Relaxed structures from a DFT study of these cases:
- Ru on Al's site in Ru2Al3 (I4/mmm)
- interstitial Al in Ru2Al3 (I4/mmm)
- Al vacancy in Ru2Al3 (I4/mmm)
- interstitial Ru in Ru2Al3 (I4/mmm)
- Ru vacancy in Ru2Al3 (I4/mmm)
- Al on Ru's site in Ru2Al3 (I4/mmm)

They can include metastable forms and reference structures, such as a clean host or a free molecule. Learned potentials proposed many of the starting structures, and made any amorphous part.

A periodic cell (Al76Ru49), relaxed in r2SCAN:
125
Lattice="-7.6927 -7.6927 -7.143 -7.6927 7.6927 -7.143 7.6927 -7.6927 -7.143" pbc="T T T"
Ru -6.082 -9.232 -19.919
Ru -6.153 -6.158 -19.915
Al -4.657 -7.654 -18.6
Al -6.165 -6.146 -17.051
Al -12.295 -3.063 -17.051
Al -9.248 -3.063 -17.051
Al -6.146 -3.075 -17.067
Al -3.079 -3.078 -17.056
Al -3.079 -9.232 -16.965
Al -3.079 -6.155 -17.041
Ru -4.621 -7.689 -15.793
Ru -7.685 -4.626 -15.826
Ru -4.617 -4.618 -15.803
Ru -10.772 -1.539 -15.625
Al 0.001 -12.312 -14.282
Al -3.079 -9.232 -14.273
Al -9.222 -6.156 -14.295
Al -6.159 -6.152 -14.282
Al 0.001 -6.152 -14.282
Al -3.079 -6.145 -14.278
Al -9.128 -3.183 -14.344
Al -6.155 -3.089 -14.295
Al -3.079 -3.088 -14.292
Al -10.771 -1.539 -12.927
Ru -1.541 -10.77 -12.771
Ru 1.541 -10.774 -12.769
Ru -4.617 -7.694 -12.771
Ru -1.54 -7.694 -12.771
Ru 1.541 -7.69 -12.77
Ru -7.697 -4.614 -12.772
Ru -4.621 -4.612 -12.769
Ru -1.537 -4.612 -12.769
Ru 1.54 -4.613 -12.772
Ru -10.772 -4.543 -12.776
Ru -7.768 -1.539 -12.776
Ru -4.627 -1.539 -12.786
Ru -1.531 -1.539 -12.786
Ru -10.772 1.464 -12.776
Ru -7.697 1.535 -12.772
Ru -4.621 1.533 -12.769
Ru -1.537 1.533 -12.769
Al -3.079 -9.232 -11.56
Al -0.006 -12.305 -11.511
Al 0 -9.232 -11.515
Al -6.152 -6.159 -11.511
Al -3.079 -6.153 -11.515
Al -0.006 -6.159 -11.511
Al -9.193 -3.117 -11.457
Al -6.164 -3.067 -11.52
Al -3.079 -3.071 -11.525
Al 0.006 -3.067 -11.52
Al 3.036 -3.117 -11.457
Al -9.194 0.039 -11.457
Al -6.164 -0.012 -11.52
Al -3.079 -0.008 -11.525
Al 0.006 -0.012 -11.52
Al -4.602 -7.709 -9.908
Al -1.555 -7.708 -9.908
Al 1.546 -7.697 -9.924
Al 4.614 -7.694 -9.914
Al -7.685 -4.626 -9.908
Al -4.614 -4.607 -9.924
Al -1.543 -4.607 -9.924
Al 1.528 -4.626 -9.908
Al 4.614 -4.616 -9.898
Al -7.694 -1.539 -9.898
Al -4.617 -1.539 -9.914
Al -1.54 -1.539 -9.914
Al 1.537 -1.539 -9.898
Al -7.685 1.547 -9.908
Al -4.614 1.528 -9.924
Al -1.543 1.528 -9.924
Al -7.704 4.618 -9.924
Ru -0.002 -9.232 -8.652
Ru 3.075 -9.232 -8.654
Ru -3.079 -6.155 -8.652
Ru 3.076 -6.153 -8.66
Ru -6.166 -6.145 -8.683
Ru 0.008 -6.145 -8.683
Ru -6.158 -3.077 -8.66
Ru -3.079 -3.078 -8.654
Ru 0 -3.077 -8.661
Ru -6.158 -0.001 -8.661
Ru -3.079 -0.001 -8.654
Ru 0 -0.001 -8.661
Ru -9.234 3.075 -8.661
Ru -6.166 3.067 -8.683
Ru -3.079 3.076 -8.652
Ru -9.229 -3.082 -8.649
Ru 3.071 -3.082 -8.65
Ru -9.229 0.003 -8.65
Al -7.696 -7.683 -7.152
Al 1.538 -7.683 -7.152
Al -4.722 -7.588 -7.201
Al -1.435 -7.588 -7.201
Al -4.628 -4.615 -7.152
Al -1.529 -4.615 -7.152
Al -4.628 1.537 -7.152
Al -4.722 4.51 -7.201
Al -7.695 4.604 -7.152
Al 4.614 -7.683 -7.149
Al 1.534 -4.619 -7.139
Al 4.614 -4.626 -7.135
Al -7.684 -1.539 -7.135
Al -4.628 -1.539 -7.149
Al -1.53 -1.539 -7.149
Al 1.527 -1.539 -7.135
Ru -3.079 -3.087 -5.643
Ru -0.006 -3.082 -5.626
Ru 3.076 -3.078 -5.628
Ru -3.079 0.009 -5.643
Ru -0.006 0.003 -5.626
Al -4.606 -4.624 -4.377
Al -1.552 -4.624 -4.377
Al 1.541 -4.612 -4.368
Al 4.614 -4.618 -4.372
Al -4.61 -1.539 -4.382
Al -1.547 -1.539 -4.382
Al 1.535 -1.539 -4.372
Al -4.606 1.546 -4.377
Al -1.552 1.545 -4.377
Al -0.011 -0.004 -2.781
Ru -1.54 -1.539 -1.511
Ru 1.537 -1.539 -1.509
Ru -1.541 1.54 -1.517

A periodic cell (Al74Ru51), relaxed in r2SCAN:
125
Lattice="-7.6927 -7.6927 -7.143 -7.6927 7.6927 -7.143 7.6927 -7.6927 -7.143" pbc="T T T"
Ru -6.151 -9.231 -19.942
Ru -6.142 -6.165 -19.908
Al -7.682 -7.7 -18.657
Al -3.077 -12.266 -17.053
Al -6.112 -9.23 -17.053
Al -6.142 -6.165 -17.058
Al -3.077 -6.196 -17.052
Al -9.224 -3.084 -17.075
Al -6.146 -3.08 -17.06
Al -3.077 -3.082 -17.051
Ru -7.676 -7.696 -15.8
Ru -7.686 -4.622 -15.807
Ru -4.611 -4.632 -15.8
Ru -4.607 -10.76 -15.745
Ru -4.608 -7.7 -15.742
Al 0.015 -12.322 -14.268
Al 0.012 -9.231 -14.259
Al -9.225 -6.154 -14.291
Al -6.171 -6.137 -14.266
Al -3.077 -6.141 -14.258
Al 0.016 -6.137 -14.266
Al -9.219 -3.088 -14.324
Al -6.153 -3.083 -14.291
Al -3.077 -3.079 -14.284
Al -3.077 -9.23 -14.231
Ru -10.77 -1.538 -12.926
Ru -1.53 -10.778 -12.768
Ru 1.547 -10.772 -12.765
Ru -4.625 -7.683 -12.767
Ru -1.53 -7.683 -12.767
Ru 1.547 -7.689 -12.765
Ru -10.77 -4.612 -12.798
Ru -7.706 -4.602 -12.764
Ru -4.619 -4.606 -12.765
Ru -1.536 -4.606 -12.765
Ru 1.551 -4.602 -12.764
Ru -7.696 -1.538 -12.799
Ru -4.621 -1.538 -12.771
Ru -1.534 -1.537 -12.771
Ru -10.77 1.537 -12.8
Ru -7.705 1.527 -12.764
Ru -4.619 1.531 -12.765
Ru -1.535 1.531 -12.765
Al -12.267 -3.035 -11.561
Al -9.273 -3.035 -11.56
Al -12.268 -0.039 -11.563
Al -9.271 -0.04 -11.562
Al 0.008 -12.316 -11.508
Al -3.077 -9.231 -11.498
Al 0.003 -9.23 -11.506
Al -9.24 -6.143 -11.514
Al -6.163 -6.144 -11.507
Al -3.077 -6.15 -11.505
Al 0.009 -6.144 -11.507
Al -6.165 -3.068 -11.514
Al -3.077 -3.068 -11.513
Al 0.01 -3.068 -11.514
Al -6.165 -0.007 -11.514
Al -3.077 -0.007 -11.513
Ru -10.772 -1.533 -10.052
Al -4.623 -7.684 -9.932
Al -1.531 -7.684 -9.932
Al 1.547 -7.688 -9.917
Al 4.615 -7.686 -9.908
Al -7.706 -4.602 -9.915
Al -4.62 -4.606 -9.917
Al -1.535 -4.606 -9.917
Al 1.551 -4.602 -9.915
Al -7.735 -1.538 -9.91
Al -4.622 -1.538 -9.908
Al -1.533 -1.538 -9.908
Al -7.705 1.527 -9.915
Al -4.62 1.531 -9.917
Al -1.534 1.531 -9.917
Al -7.702 4.612 -9.917
Al -4.623 4.609 -9.932
Ru -3.077 -9.23 -8.699
Ru 0.009 -9.23 -8.669
Ru 3.082 -9.23 -8.655
Ru -9.236 -6.137 -8.657
Ru -6.162 -6.146 -8.664
Ru -3.077 -6.145 -8.669
Ru 0.007 -6.146 -8.664
Ru 3.081 -6.137 -8.657
Ru -6.171 -3.072 -8.657
Ru -3.077 -3.071 -8.655
Ru 0.017 -3.072 -8.657
Ru -6.171 -0.003 -8.657
Ru -3.077 -0.004 -8.655
Ru -9.236 3.061 -8.657
Ru -6.162 3.071 -8.664
Ru -3.077 3.069 -8.669
Ru -9.241 -3.067 -8.603
Ru -9.239 -0.007 -8.6
Al -4.628 -7.68 -7.182
Al -1.526 -7.68 -7.182
Al -4.627 4.604 -7.181
Al -7.694 -7.686 -7.148
Al 1.54 -7.686 -7.148
Al 4.615 -7.689 -7.141
Al -4.622 -4.613 -7.148
Al -1.532 -4.613 -7.148
Al 1.523 -4.63 -7.124
Al 4.616 -4.627 -7.116
Al -4.618 -1.538 -7.141
Al -1.536 -1.538 -7.141
Al 1.527 -1.538 -7.116
Al -4.622 1.538 -7.148
Al -7.694 4.61 -7.148
Ru -3.077 -3.081 -5.628
Ru -0.009 -3.079 -5.622
Ru 3.068 -3.085 -5.624
Ru -3.077 0.006 -5.628
Ru -0.009 0.004 -5.622
Al -4.607 -4.625 -4.371
Al -1.547 -4.625 -4.371
Al 1.53 -4.623 -4.364
Al 4.616 -4.618 -4.363
Al -4.607 -1.538 -4.37
Al -1.547 -1.538 -4.37
Al 1.535 -1.538 -4.362
Al -4.608 1.55 -4.371
Al -0.009 0.005 -2.774
Ru -1.543 -1.538 -1.512
Ru 1.53 -1.538 -1.526

A periodic cell (Al74Ru51), relaxed in r2SCAN:
125
Lattice="-7.6927 -7.6927 -7.143 -7.6927 7.6927 -7.143 7.6927 -7.6927 -7.143" pbc="T T T"
Ru -6.157 -6.151 -19.924
Ru -9.231 -6.146 -19.915
Al -3.078 -9.23 -17.057
Al -6.163 -6.145 -17.065
Al -3.078 -6.145 -17.07
Al -9.224 -3.084 -17.057
Al -6.151 -3.079 -17.052
Al -3.078 -3.077 -17.058
Ru -7.686 -7.691 -15.803
Ru -4.616 -7.692 -15.805
Ru -7.691 -4.617 -15.794
Ru -4.616 -4.622 -15.803
Al -3.078 -12.299 -14.287
Al -6.146 -9.23 -14.287
Ru -3.077 -9.23 -14.288
Al -0.009 -9.23 -14.287
Al -6.153 -6.154 -14.287
Al -3.077 -6.161 -14.287
Al -12.306 -3.073 -14.288
Al -9.235 -3.073 -14.287
Al -6.148 -3.074 -14.287
Al -3.077 -3.077 -14.287
Al -0.007 -3.074 -14.287
Ru -1.539 -10.769 -12.769
Ru 1.531 -10.769 -12.772
Ru -7.686 -7.691 -12.772
Ru -4.616 -7.692 -12.769
Ru -1.539 -7.692 -12.769
Ru 1.531 -7.691 -12.772
Ru -7.691 -4.617 -12.781
Ru -4.616 -4.622 -12.771
Ru -1.539 -4.622 -12.771
Ru 1.535 -4.617 -12.781
Ru -10.77 -1.537 -12.765
Ru -7.693 -1.538 -12.772
Ru -4.616 -1.538 -12.773
Ru -1.539 -1.538 -12.773
Ru 1.538 -1.538 -12.772
Ru -10.77 1.54 -12.772
Ru -7.69 1.542 -12.781
Ru -4.616 1.547 -12.771
Al 0.008 -12.316 -11.51
Al -3.078 -9.23 -11.518
Al 0.007 -9.23 -11.505
Al -6.163 -6.145 -11.51
Al -3.078 -6.145 -11.505
Al 0.008 -6.145 -11.51
Al -9.224 -3.084 -11.517
Al -6.151 -3.079 -11.522
Al -3.078 -3.077 -11.517
Al -0.003 -3.079 -11.523
Al -12.317 0.009 -11.517
Al -9.224 0.009 -11.517
Al -6.151 0.004 -11.522
Al -3.078 0.002 -11.517
Al -0.003 0.004 -11.522
Al -4.624 -7.684 -9.915
Al -1.531 -7.684 -9.915
Al 1.541 -7.689 -9.909
Al 4.615 -7.691 -9.915
Al -7.685 -4.623 -9.922
Al -4.619 -4.612 -9.909
Al -1.536 -4.612 -9.909
Al 1.53 -4.623 -9.922
Al 4.615 -4.622 -9.927
Al -7.685 -1.538 -9.927
Al -4.617 -1.538 -9.915
Al -1.538 -1.538 -9.915
Al 1.53 -1.538 -9.927
Al -7.685 1.548 -9.922
Al -4.619 1.536 -9.909
Al -1.536 1.536 -9.909
Al -7.696 4.613 -9.909
Al -4.624 4.609 -9.915
Ru -3.078 -9.23 -8.667
Ru 0 -9.23 -8.659
Ru 3.077 -9.23 -8.659
Ru -6.157 -6.151 -8.651
Ru -3.078 -6.153 -8.66
Ru 0.002 -6.151 -8.651
Ru -9.231 -6.146 -8.66
Ru 3.076 -6.146 -8.66
Ru -9.232 -3.076 -8.663
Ru -6.162 -3.076 -8.66
Ru -3.078 -3.076 -8.659
Ru 0.007 -3.076 -8.66
Ru 3.077 -3.076 -8.662
Ru -9.232 0.001 -8.663
Ru -6.162 0.001 -8.66
Ru -3.078 0.001 -8.659
Ru -9.231 3.071 -8.66
Ru -6.157 3.075 -8.651
Ru -3.078 3.078 -8.659
Al -4.613 -7.695 -7.144
Al -1.542 -7.695 -7.144
Al 1.545 -7.694 -7.144
Al 4.615 -7.691 -7.144
Al 7.686 -7.694 -7.144
Al -7.694 -4.613 -7.144
Al -4.614 -4.608 -7.144
Al -1.541 -4.608 -7.144
Al 1.54 -4.613 -7.144
Al -4.617 -1.538 -7.144
Al -1.538 -1.538 -7.144
Al -7.694 1.538 -7.144
Al -4.614 1.533 -7.144
Al -1.541 1.533 -7.144
Ru -3.078 -3.076 -5.63
Ru 0.007 -3.077 -5.628
Ru 3.077 -3.076 -5.626
Ru -3.078 0.001 -5.63
Ru -3.078 3.078 -5.629
Al -4.619 -4.612 -4.38
Al -1.536 -4.612 -4.38
Al 1.53 -4.623 -4.367
Al 4.615 -4.622 -4.362
Al -4.617 -1.537 -4.374
Al -1.538 -1.538 -4.374
Al 1.53 -1.538 -4.361
Al -4.619 1.536 -4.38
Al -1.536 1.536 -4.38
Al -4.624 4.609 -4.374
Al -0.004 0.004 -2.766
Ru -1.54 -1.538 -1.516
Ru 1.538 -1.538 -1.517

A periodic cell (Al75Ru51), relaxed in r2SCAN:
126
Lattice="-7.6927 -7.6927 -7.143 -7.6927 7.6927 -7.143 7.6927 -7.6927 -7.143" pbc="T T T"
Ru -6.171 -6.153 -19.93
Al -6.188 -9.194 -17.089
Al -3.078 -9.195 -17.093
Al -6.182 -6.12 -17.073
Al -3.078 -6.109 -17.096
Al -9.228 -3.08 -17.061
Al -6.169 -3.094 -17.06
Al -3.078 -3.093 -17.08
Ru -7.68 -7.686 -15.797
Ru -4.635 -7.644 -15.833
Ru -7.701 -4.614 -15.793
Ru -4.625 -4.616 -15.811
Al -0.023 -12.312 -14.288
Al -3.082 -11.098 -14.288
Ru -3.078 -8.87 -14.288
Al -6.171 -6.122 -14.288
Al -3.078 -6.079 -14.288
Al -12.287 -3.072 -14.288
Al -9.255 -3.072 -14.288
Al -6.159 -3.085 -14.288
Al -3.078 -3.123 -14.288
Al -3.079 -0.363 -14.288
Al -12.304 -0.004 -14.288
Al -9.237 -0.004 -14.288
Al -6.157 -0.043 -14.288
Ru 1.525 -10.77 -12.781
Ru -7.68 -7.686 -12.779
Ru 1.523 -7.686 -12.778
Ru -7.701 -4.614 -12.783
Ru -4.625 -4.616 -12.764
Ru -1.531 -4.616 -12.764
Ru 1.544 -4.614 -12.783
Ru -10.771 -1.525 -12.755
Ru -7.697 -1.543 -12.775
Ru 1.54 -1.543 -12.775
Ru -10.771 1.546 -12.777
Ru -7.678 1.54 -12.787
Ru -1.472 -10.724 -12.666
Ru -4.635 -7.644 -12.743
Ru -1.521 -7.644 -12.742
Ru -4.637 -1.578 -12.748
Ru -1.519 -1.579 -12.748
Ru -4.676 1.477 -12.697
Ru -1.479 1.476 -12.695
Al 0.024 -12.317 -11.493
Al -6.188 -9.194 -11.486
Al -3.078 -9.195 -11.482
Al 0.03 -9.196 -11.486
Al -6.182 -6.12 -11.502
Al -3.078 -6.109 -11.48
Al 0.025 -6.12 -11.502
Al -9.228 -3.08 -11.515
Al -6.169 -3.094 -11.515
Al -3.078 -3.093 -11.495
Al 0.013 -3.094 -11.515
Al -3.078 -0.053 -11.488
Al -12.326 0.028 -11.528
Al -9.216 0.028 -11.528
Al -6.181 -0.035 -11.5
Al 0.025 -0.036 -11.5
Al -4.633 -7.664 -9.904
Al -1.523 -7.664 -9.904
Al 1.512 -7.728 -9.932
Al 4.614 -7.745 -9.944
Al -7.669 -4.625 -9.939
Al -4.629 -4.609 -9.892
Al -1.527 -4.609 -9.892
Al 1.512 -4.626 -9.939
Al 4.614 -4.636 -9.909
Al -4.628 -1.554 -9.9
Al -1.529 -1.554 -9.9
Al -7.663 -1.503 -9.946
Al -4.621 1.526 -9.913
Al -1.535 1.526 -9.913
Al -7.667 1.573 -9.93
Al -7.68 4.599 -9.917
Al -4.621 4.613 -9.918
Ru -9.164 -3.032 -8.767
Ru 3.006 -3.03 -8.769
Ru 3.055 -9.271 -8.684
Ru -3.078 -9.217 -8.677
Ru -0.004 -9.235 -8.657
Ru 3.017 -6.216 -8.735
Ru -3.078 -6.147 -8.655
Ru -6.168 -3.077 -8.651
Ru -3.079 -3.08 -8.652
Ru 0.011 -3.077 -8.651
Ru -9.214 0.049 -8.69
Ru -6.169 0.007 -8.654
Ru -3.078 -0.01 -8.663
Ru -9.224 3.077 -8.668
Ru -3.078 3.073 -8.669
Ru -6.171 -6.153 -8.645
Ru 0.014 -6.153 -8.645
Ru -6.149 3.078 -8.649
Al 4.618 -5.649 -7.144
Al -4.616 -4.61 -7.145
Al -1.54 -4.61 -7.145
Al 1.56 -4.619 -7.145
Al -7.69 -1.534 -7.145
Al -4.618 -1.536 -7.145
Al -1.539 -1.537 -7.145
Al 1.534 -1.533 -7.145
Al -4.603 1.534 -7.145
Al -1.554 1.534 -7.145
Al -7.678 1.57 -7.145
Al -7.69 4.608 -7.145
Al -7.693 7.649 -7.145
Ru -3.079 -3.08 -5.637
Ru 0.011 -3.077 -5.638
Ru -3.078 -0.01 -5.626
Ru -3.078 3.073 -5.62
Ru 3.006 -3.03 -5.52
Al -4.629 -4.609 -4.398
Al -1.527 -4.609 -4.398
Al 1.512 -4.626 -4.35
Al 4.614 -4.636 -4.38
Al -4.628 -1.554 -4.389
Al -1.529 -1.554 -4.389
Al -4.621 1.526 -4.377
Al -1.535 1.526 -4.376
Al -4.621 4.613 -4.372
Al 0.025 -0.036 -2.789
Ru -1.479 1.476 -1.594
Ru -1.519 -1.579 -1.541
Ru 1.54 -1.543 -1.514
